Relaxed surfaces of HfZrO (P21/c)

Miller indices refer to the conventional cell with roughly a = 5.6 Å, b = 5.2 Å, c = 6.5 Å, beta = 90.4°. A slab's termination, or an adsorbate's site, needn't be the most stable one. Unless it was free, the lattice is the bulk crystal's, which may come from another functional.

A (010) slab (10 Hf, 10 O and 10 Zr atoms), relaxed in r2SCAN:
30
Lattice="5.5581 0 0 -0.0366 6.5203 0 0 0 27.9002" pbc="T T F"
O 4.102 5.738 7.838
O 1.322 0.818 7.862
Zr 3.212 0.83 8.772
Hf 0.478 2.395 8.842
Zr 3.308 4.09 8.808
Hf 0.357 5.769 8.808
O 4.181 2.45 10.134
Hf 5.109 0.826 11.333
Zr 2.336 5.722 11.325
Zr 2.328 2.409 11.371
Hf 5.045 4.059 11.384
O 4.201 5.717 12.646
O 1.324 0.785 12.661
Zr 3.251 0.837 13.939
Hf 0.459 2.424 13.926
Zr 3.233 4.097 13.961
Hf 0.441 5.684 13.974
O 1.305 4.045 15.239
O 4.219 2.457 15.254
Hf 5.064 0.799 16.516
Zr 2.31 5.669 16.53
Zr 2.355 2.462 16.575
Hf 5.091 4.087 16.567
O 4.162 5.71 17.766
Zr 3.326 0.83 19.092
Hf 0.375 2.509 19.092
Zr 3.193 4.09 19.129
Hf 0.46 5.655 19.059
O 1.304 4.078 20.038
O 4.121 2.477 20.062

A (010) slab with Hf2Zr2 beyond the crystal's formula (10 Hf, 8 O and 10 Zr atoms), relaxed in r2SCAN:
28
Lattice="5.5581 0 0 -0.0366 6.5203 0 0 0 27.8703" pbc="T T F"
O 1.328 0.785 7.845
Zr 3.163 0.903 8.791
Hf 0.417 2.378 8.756
Zr 3.233 4.052 8.866
Hf 0.385 5.749 8.853
O 4.207 2.451 10.13
Hf 5.11 0.836 11.321
Zr 2.338 5.733 11.302
Zr 2.329 2.405 11.355
Hf 5.06 4.064 11.367
O 1.33 0.779 12.649
O 4.205 5.713 12.637
Zr 3.258 0.846 13.92
Hf 0.463 2.43 13.9
Zr 3.239 4.106 13.951
Hf 0.444 5.69 13.97
O 4.224 2.453 15.234
O 1.312 4.039 15.221
Hf 5.079 0.804 16.503
Hf 5.092 4.096 16.55
Zr 2.311 5.665 16.516
Zr 2.357 2.473 16.568
O 4.189 5.711 17.741
Zr 3.251 0.792 19.005
Hf 0.403 2.489 19.018
Zr 3.145 4.163 19.079
Hf 0.399 5.638 19.114
O 1.31 4.045 20.026

A (010) slab with O2 beyond the crystal's formula (8 Hf, 10 O and 8 Zr atoms), relaxed in r2SCAN:
26
Lattice="5.5581 0 0 -0.0366 6.5203 0 0 0 25.3232" pbc="T T F"
O 4.102 5.73 7.833
O 1.261 0.812 7.851
Zr 3.184 0.816 8.75
Hf 0.479 2.401 8.818
Zr 3.249 4.115 8.795
Hf 0.364 5.725 8.818
O 4.18 2.468 10.14
O 1.348 4.062 10.131
Hf 5.095 0.82 11.333
Zr 2.306 2.422 11.373
Hf 5.082 4.079 11.399
Zr 2.291 5.691 11.354
O 1.346 0.791 12.665
O 4.175 5.73 12.658
Hf 0.439 2.442 13.924
Zr 3.231 0.829 13.969
Zr 3.216 4.098 13.951
Hf 0.426 5.701 13.99
O 4.174 2.459 15.192
O 1.342 4.052 15.183
Hf 5.158 0.796 16.505
Zr 2.273 2.405 16.528
Hf 5.043 4.119 16.506
Zr 2.338 5.704 16.573
O 1.419 0.791 17.49
O 4.261 5.708 17.472
